Relaxed structures: HfC on InGaP2(110)

The contact is strained to fit the semiconductor's face, in one or more orientations, and the learned potential PET-MAD chose the terminations. DFT then relaxed each cell, with the semiconductor's middle held.

A periodic cell with two interfaces (C50Ga32Hf60In28P62), relaxed in r2SCAN:
232
Lattice="0 5.7136 0 -16.0081 0 0 1.4665 -2.5733 45.754" pbc="T T T"
In -14.007 2.857 0
In -10.005 2.857 0
In -6.003 2.857 0
In -2.001 2.857 0
P -12.006 4.406 0
P -8.004 4.406 0
P -4.002 4.406 0
P 0 4.406 0
Ga -12.006 0 2.001
Ga -8.004 0 2.001
Ga -4.002 0 2.001
Ga 0 0 2.001
P -14.007 1.308 2.001
P -10.005 1.308 2.001
P -6.003 1.308 2.001
P -2.001 1.308 2.001
In -14.007 2.857 4.002
In -10.005 2.857 4.002
In -6.003 2.857 4.002
In -2.001 2.857 4.002
P -12.006 4.406 4.002
P -8.004 4.406 4.002
P -4.002 4.406 4.002
P 0 4.406 4.002
Ga -12.006 0 6.003
Ga -8.004 0 6.003
Ga -4.002 0 6.003
Ga 0 0 6.003
P -14.007 1.308 6.003
P -10.005 1.308 6.003
P -6.003 1.308 6.003
P -2.001 1.308 6.003
In -14.018 2.845 8.014
In -5.974 2.83 8.041
In -9.997 2.864 7.986
P -12.008 4.378 7.956
P -7.983 4.375 7.963
P -3.984 4.392 7.999
P -0.011 4.379 7.981
In -2.001 2.805 8.079
Ga -11.985 -0.006 9.903
Ga -8.009 -0.013 9.916
Ga 0.026 -0.056 9.981
Ga -3.979 -0.043 10.013
P -6.003 1.247 10.042
P -13.988 1.252 9.988
P -9.996 1.28 9.951
P -1.969 1.244 10.117
P -3.982 4.167 11.842
P -11.968 4.392 11.848
In -10.004 2.808 11.945
P 0.064 4.28 11.897
P -8.046 4.409 11.88
In -13.919 2.762 12.002
In -6.09 2.765 12.072
In -1.947 2.633 12.282
Ga -15.501 -0.632 14.016
Ga -11.836 -0.515 14.015
Ga -8.368 -0.419 14.006
Ga -4.039 4.73 14.067
P -3.769 1.635 14.337
P -10.059 1.727 14.251
P -0.574 1.713 14.337
P -13.343 1.794 14.291
P -6.873 1.821 14.323
Hf -11.738 2.872 16.131
Hf -13.387 0.029 16.24
Hf -10.121 0.016 16.223
Hf -14.969 2.885 16.164
Hf -8.513 2.886 16.162
Hf -5.298 2.885 16.221
Hf -2.145 2.876 16.225
Hf -6.863 0.035 16.289
Hf -3.714 0.042 16.417
Hf -0.586 0.038 16.356
C -14.96 0.999 17.421
C -11.745 0.991 17.369
C -8.508 0.99 17.381
C -13.346 3.831 17.384
C -10.125 3.831 17.377
C -6.918 3.834 17.42
C -0.546 3.826 17.45
C -5.325 1.011 17.475
C -2.134 1.027 17.502
C -3.726 3.816 17.498
Hf -11.735 -0.932 18.828
Hf -13.331 1.944 18.834
Hf -10.138 1.939 18.835
Hf -14.931 -0.937 18.869
Hf -8.535 -0.933 18.852
Hf -5.337 -0.942 18.916
Hf -2.126 -0.945 18.928
Hf -6.939 1.945 18.877
Hf -0.521 1.949 18.892
Hf -3.73 1.954 18.927
C -13.326 0.039 20.138
C -10.133 0.039 20.131
C -11.729 2.895 20.122
C -8.539 2.895 20.137
C -6.94 0.038 20.163
C -3.734 0.035 20.191
C -0.52 0.038 20.173
C -14.924 2.897 20.153
C -5.343 2.895 20.18
C -2.126 2.894 20.191
Hf -14.921 0.993 21.51
Hf -11.728 0.993 21.498
Hf -8.54 0.991 21.519
Hf -5.342 0.992 21.544
Hf -2.126 0.991 21.541
Hf -0.517 3.85 21.539
Hf -13.322 3.853 21.51
Hf -10.133 3.853 21.516
Hf -6.944 3.852 21.545
Hf -3.736 3.85 21.561
C -11.724 -0.902 22.845
C -13.323 1.958 22.843
C -10.13 1.961 22.849
C -14.923 -0.906 22.853
C -8.537 -0.904 22.855
C -5.34 -0.907 22.871
C -2.127 -0.908 22.87
C -6.941 1.958 22.864
C -3.734 1.953 22.868
C -0.52 1.953 22.856
Hf -13.318 0.06 24.179
Hf -10.128 0.066 24.199
Hf -6.94 0.064 24.214
Hf -3.74 0.057 24.202
Hf -0.521 0.056 24.178
Hf -14.921 2.911 24.17
Hf -11.723 2.917 24.181
Hf -8.535 2.917 24.203
Hf -5.341 2.912 24.204
Hf -2.131 2.909 24.185
C -14.924 1.009 25.541
C -2.13 1.008 25.549
C -13.319 3.873 25.546
C -0.522 3.864 25.543
C -11.725 1.016 25.554
C -8.533 1.018 25.575
C -5.337 1.013 25.567
C -10.125 3.88 25.569
C -6.939 3.879 25.576
C -3.738 3.868 25.556
Hf -14.928 -0.895 26.806
Hf -11.732 -0.877 26.845
Hf -2.129 -0.897 26.814
Hf -13.317 1.983 26.828
Hf -3.74 1.98 26.841
Hf -0.523 1.966 26.804
Hf -8.531 -0.871 26.862
Hf -5.328 -0.88 26.858
Hf -10.128 1.999 26.871
Hf -6.935 1.997 26.879
C -14.939 2.914 28.234
C -2.117 2.912 28.239
C -0.524 0.038 28.263
C -13.331 0.061 28.291
C -10.131 0.12 28.328
C -6.93 0.118 28.332
C -3.726 0.059 28.296
C -11.749 2.942 28.293
C -8.533 2.925 28.34
C -5.311 2.939 28.302
Hf -14.929 1.002 29.407
Hf -2.128 1.003 29.414
Hf -0.523 3.823 29.43
Hf -11.732 1.035 29.486
Hf -8.531 1.018 29.528
Hf -5.327 1.032 29.493
Hf -13.362 3.875 29.463
Hf -10.151 3.94 29.48
Hf -6.911 3.937 29.485
Hf -3.696 3.874 29.47
P -11.986 -0.84 31.4
P -5.08 -0.848 31.404
P 0.736 -0.709 31.449
P -8.536 -1.111 31.463
P -1.779 -0.713 31.451
Ga -14.665 2.571 31.659
Ga -2.403 2.573 31.665
Ga -10.518 2.723 31.795
Ga -6.556 2.72 31.798
In -12.509 0.229 33.667
In -8.536 0.211 33.66
In -4.559 0.227 33.667
In -0.53 0.221 33.744
P -14.527 1.783 33.848
P -10.52 1.794 33.897
P -6.55 1.791 33.899
P -2.542 1.782 33.852
P -12.527 -1.278 35.717
P -8.535 -1.26 35.734
P -4.544 -1.279 35.718
P -0.531 -1.331 35.726
Ga -14.512 3.122 35.786
Ga -2.558 3.122 35.788
Ga -10.523 3.151 35.825
Ga -6.548 3.151 35.826
In -12.54 0.272 37.733
In -8.537 0.287 37.747
In -4.533 0.273 37.733
In -0.532 0.264 37.722
P -14.539 1.819 37.767
P -10.54 1.824 37.78
P -6.533 1.824 37.781
P -2.534 1.818 37.768
P -12.541 -1.266 39.751
P -8.539 -1.266 39.751
P -4.537 -1.266 39.751
P -0.535 -1.266 39.751
Ga -14.542 3.14 39.751
Ga -10.54 3.14 39.751
Ga -6.538 3.14 39.751
Ga -2.535 3.14 39.751
In -12.541 0.284 41.752
In -8.539 0.284 41.752
In -4.537 0.284 41.752
In -0.534 0.284 41.752
P -14.542 1.833 41.752
P -10.54 1.833 41.752
P -6.538 1.833 41.752
P -2.535 1.833 41.752
P -12.541 -1.266 43.753
P -8.539 -1.266 43.753
P -4.537 -1.266 43.753
P -0.534 -1.266 43.753
Ga -14.542 3.14 43.753
Ga -10.54 3.14 43.753
Ga -6.538 3.14 43.753
Ga -2.536 3.14 43.753

A periodic cell with two interfaces (C19Ga16Hf24In14P32), relaxed in r2SCAN:
105
Lattice="0 5.7136 0 -8.0041 0 0 -2.6888 0.2121 42.9606" pbc="T T T"
In -6.003 2.857 0
In -2.001 2.857 0
P -4.002 4.406 0
P 0 4.406 0
P -6.003 1.308 2.001
P -2.001 1.308 2.001
Ga -8.004 5.714 2.001
Ga -4.002 5.714 2.001
In -6.003 2.857 4.002
In -2.001 2.857 4.002
P -8.004 4.406 4.002
P -4.002 4.406 4.002
P -6.003 1.308 6.003
P -2.001 1.308 6.003
Ga -8.004 5.714 6.003
Ga -4.002 5.714 6.003
In -6.035 2.88 7.999
In -1.984 2.855 8.001
P -8.016 4.44 8.049
P -4.006 4.392 7.972
Ga -4.073 5.729 9.933
P -2.019 1.286 9.996
P -6.031 1.369 10.015
Ga -7.971 5.728 10.103
In -2.045 3.042 11.807
P -4.082 4.544 11.96
In -5.811 2.658 12.25
P -7.895 4.319 12.156
Ga -4.533 0.647 13.592
P -1.949 1.578 13.878
Ga -8.745 5.339 14.199
P -7.006 0.962 15.338
P -4.401 2.807 15.51
Hf -2.998 0.733 16.012
Hf -8.568 2.859 15.976
Hf -5.716 4.721 16.045
C -1.682 4.672 15.969
C -1.745 1.835 17.502
C -7.087 3.743 17.487
C -4.429 5.642 17.541
Hf -5.745 1.855 17.613
Hf -3.057 3.74 17.611
Hf -8.422 5.622 17.62
C -7.079 0.903 19.18
Hf -3.081 0.89 19.234
Hf -8.409 2.787 19.238
C -4.415 2.787 19.185
Hf -5.752 4.702 19.241
C -1.74 4.704 19.191
Hf -5.743 1.842 20.85
C -1.742 1.844 20.834
Hf -3.082 3.749 20.848
C -7.079 3.754 20.835
C -4.418 5.651 20.838
Hf -8.416 5.656 20.855
Hf -3.067 0.891 22.449
C -7.078 0.893 22.493
Hf -8.419 2.803 22.472
C -4.42 2.803 22.49
Hf -5.758 4.699 22.463
C -1.745 4.704 22.482
Hf -5.752 1.849 24.073
C -1.752 1.845 24.12
Hf -3.065 3.719 24.083
Hf -8.424 5.679 24.091
C -7.085 3.742 24.15
C -4.406 5.665 24.154
Hf -3.129 0.849 25.61
Hf -8.362 2.831 25.682
Hf -5.747 4.699 25.701
C -7.086 0.921 25.836
C -4.378 2.778 25.827
C -1.755 4.702 25.816
Hf -5.724 1.877 27.343
Hf -2.988 3.648 27.323
Hf -8.474 5.744 27.302
P -7.125 3.807 27.789
P -4.344 5.609 27.845
P -9.555 2.016 28.707
Ga -2.357 5.585 29.327
Ga -6.525 0.208 29.407
In -4.786 2.732 30.443
In -8.733 3.074 30.958
P -2.861 4.445 31.23
P -6.61 4.481 31.18
P -4.693 1.543 32.84
P -8.691 1.436 32.912
Ga -6.636 0.19 33.069
Ga -2.752 0.199 33.073
In -8.696 3.035 34.918
In -4.692 3.038 34.904
P -6.692 4.583 35.01
P -2.693 4.586 35.015
Ga -6.691 0.212 36.958
Ga -2.689 0.212 36.958
P -8.692 1.52 36.958
P -4.69 1.52 36.958
In -8.692 3.069 38.959
In -4.69 3.069 38.959
P -6.691 4.618 38.959
P -2.689 4.618 38.959
Ga -6.691 0.212 40.96
Ga -2.689 0.212 40.96
P -8.692 1.52 40.96
P -4.69 1.52 40.96

A periodic cell with two interfaces (C30Ga23Hf36In21P46), relaxed in r2SCAN:
156
Lattice="4.002 5.7136 0 -8.0041 5.7136 0 1.442 1.3155 42.6553" pbc="T T T"
In -2.001 2.857 0
In 2.001 2.857 0
P -4.002 4.406 0
P 0 4.406 0
In -2.001 8.57 0
P -4.002 10.119 0
Ga -4.002 5.714 2.001
Ga 0 5.714 2.001
Ga 4.002 5.714 2.001
P -6.003 7.021 2.001
P -2.001 7.021 2.001
P 2.001 7.021 2.001
In -2.001 2.857 4.002
In 2.001 2.857 4.002
P -4.002 4.406 4.002
P 0 4.406 4.002
In -2.001 8.57 4.002
P -4.002 10.119 4.002
Ga -4.002 5.714 6.003
Ga 0 5.714 6.003
Ga 4.002 5.714 6.003
P -6.003 7.021 6.003
P -2.001 7.021 6.003
P 2.001 7.021 6.003
In -1.989 2.858 8.011
In 1.986 2.895 7.962
P -4.009 4.356 7.952
P -0.009 4.444 8.037
P -3.999 10.107 7.973
In -2.012 8.51 8.072
P -6.005 6.946 9.847
Ga -4.026 5.624 9.931
Ga 3.916 5.769 9.904
Ga 0.067 5.673 10.115
P -2.019 6.94 10.126
P 1.972 7.131 10.07
In -5.83 8.326 11.926
P -4.084 10.313 11.932
P -4.018 4.394 12.004
P 0.209 4.3 12.123
In -2.123 8.646 12.052
In -1.933 2.687 12.403
Ga 2.104 5.46 13.262
Ga -4.972 6.128 13.302
P -2.915 8.674 14.671
P 0.349 2.048 14.79
P -0.381 6.868 14.774
Hf -0.022 4.456 15.337
C 2.346 4.906 15.266
C -4.979 5.852 15.301
Hf -5.304 8.282 15.345
C -2.321 3.979 15.35
Hf -2.731 6.161 15.412
Hf 1.987 7.357 15.376
Hf -0.511 9.369 15.387
Hf -3.352 11.068 15.354
C 0.02 4.445 17.54
C -5.319 8.258 17.534
C -0.663 9.201 17.547
C -3.334 11.112 17.522
Hf 0.345 2.077 17.646
Hf 2.337 4.932 17.582
Hf -5.011 5.893 17.626
C -2.657 6.36 17.557
C 2.004 7.302 17.572
Hf -2.303 3.949 17.657
Hf -0.329 6.834 17.653
Hf -2.976 8.714 17.658
C 0.347 2.062 19.847
C -2.996 8.736 19.847
C -2.326 3.977 19.887
Hf 0.02 4.454 19.885
C 2.344 4.923 19.863
C -4.994 5.873 19.872
Hf -2.665 6.338 19.891
C -0.327 6.827 19.863
Hf 2.014 7.287 19.886
Hf -5.33 8.263 19.881
Hf -0.65 9.216 19.892
Hf -3.329 11.105 19.873
Hf 0.344 2.066 22.139
Hf 2.344 4.914 22.145
Hf -4.991 5.872 22.147
Hf -0.323 6.828 22.146
Hf -2.327 3.971 22.16
C 0.008 4.447 22.185
C -2.659 6.351 22.193
C 2.013 7.303 22.172
C -5.325 8.261 22.176
Hf -2.996 8.733 22.151
C -0.656 9.203 22.176
C -3.324 11.108 22.163
C 0.345 2.064 24.443
Hf 0.013 4.457 24.393
Hf -2.655 6.365 24.399
Hf 2.01 7.292 24.387
Hf -5.336 8.259 24.402
Hf -0.658 9.185 24.411
Hf -3.328 11.122 24.375
C -2.316 3.958 24.517
C 2.347 4.929 24.499
C -5 5.874 24.495
C -0.333 6.825 24.507
C -2.986 8.723 24.486
Hf 0.252 1.954 26.594
Hf -5.092 5.754 26.632
Hf -2.402 3.824 26.69
Hf 2.447 5.049 26.67
Hf -0.206 6.926 26.7
Hf -2.916 8.885 26.659
C 2.025 7.301 26.816
C -0.669 9.232 26.763
C -3.302 11.107 26.805
P 0.027 4.442 27.21
P -2.671 6.322 27.16
P -5.348 8.263 27.213
P -0.709 8.767 28.584
Ga -3.234 12.008 28.837
Ga 2.398 7.431 28.954
In -3.16 7.662 29.452
In -0.717 4.011 30.274
P 1.47 5.663 30.46
In -4.591 9.712 30.728
Ga -0.506 9.983 30.702
P -2.621 5.636 30.884
P -2.479 11.241 30.872
P -0.541 2.633 32.536
Ga 1.479 6.976 32.536
P -0.534 8.342 32.471
Ga -6.588 7.025 32.739
Ga -2.551 7.006 32.795
P -4.584 8.288 32.812
In -0.536 4.126 34.597
P 1.416 5.756 34.612
In -0.543 9.832 34.578
P -2.535 5.678 34.723
In -4.595 9.931 34.705
P -2.551 11.399 34.69
P -0.559 2.623 36.652
Ga -6.562 7.029 36.652
Ga -2.56 7.029 36.652
Ga 1.442 7.029 36.652
P -4.561 8.337 36.652
P -0.559 8.337 36.652
In -0.559 4.172 38.653
P -2.56 5.721 38.653
P 1.442 5.721 38.653
In -4.561 9.886 38.653
In -0.559 9.886 38.653
P -2.56 11.435 38.653
Ga -6.562 7.029 40.654
Ga -2.56 7.029 40.654
Ga 1.442 7.029 40.654
P -4.561 8.337 40.654
P -0.559 8.337 40.654
P 3.443 8.337 40.654
